Relaxed structures: Cu9Al4 with Ga on 5 of 16 Al sites

The cell and atoms relaxed within their starting symmetry. The learned potential PET-MAD chose the sites of any additives.

The crystal (Al11Cu36Ga5), relaxed in r2SCAN:
{"group": "Cm", "cell": {"a": 12.21, "b": 12.215, "c": 8.63, "beta": 90.12}, "sites": [["Al", "2a", 0.1916, 0, 0.5359], ["Al", "4b", 0.001, 0.1922, 0.4629], ["Al", "4b", 0.1364, 0.3274, 0.1912], ["Al", "4b", 0.1714, 0.3617, 0.8119], ["Al", "4b", 0.3271, 0.1366, 0.808], ["Al", "4b", 0.3637, 0.1726, 0.192], ["Cu", "2a", 0, 0, 0.643], ["Cu", "2a", 0.0002, 0.5, 0.8553], ["Cu", "2a", 0.0003, 0.5, 0.1457], ["Cu", "2a", 0.0023, 0, 0.355], ["Cu", "2a", 0.1067, 0.5, 0.6075], ["Cu", "2a", 0.169, 0, 0.8307], ["Cu", "2a", 0.1737, 0.5, 0.327], ["Cu", "2a", 0.1836, 0.5, 0.0322], ["Cu", "2a", 0.3172, 0, 0.031], ["Cu", "2a", 0.327, 0, 0.3265], ["Cu", "2a", 0.3291, 0.5, 0.83], ["Cu", "2a", 0.3956, 0, 0.6052], ["Cu", "4b", 0.0006, 0.3956, 0.3957], ["Cu", "4b", 0.1421, 0.1736, 0.6834], ["Cu", "4b", 0.1744, 0.1423, 0.3157], ["Cu", "4b", 0.1766, 0.3213, 0.4997], ["Cu", "4b", 0.1778, 0.178, 0.9996], ["Cu", "4b", 0.3222, 0.3219, 0.0001], ["Cu", "4b", 0.3228, 0.1771, 0.4995], ["Cu", "4b", 0.3264, 0.3574, 0.3177], ["Cu", "4b", 0.3566, 0.326, 0.6821], ["Cu", "4b", 0.4986, 0.1833, 0.9692], ["Cu", "4b", 0.4998, 0.1734, 0.6736], ["Cu", "4b", 0.5, 0.3311, 0.1689], ["Ga", "2a", 0.1244, 0, 0.1227], ["Ga", "2a", 0.3092, 0.5, 0.5356], ["Ga", "2a", 0.3764, 0.5, 0.1236], ["Ga", "4b", 0.4993, 0.376, 0.8753]]}
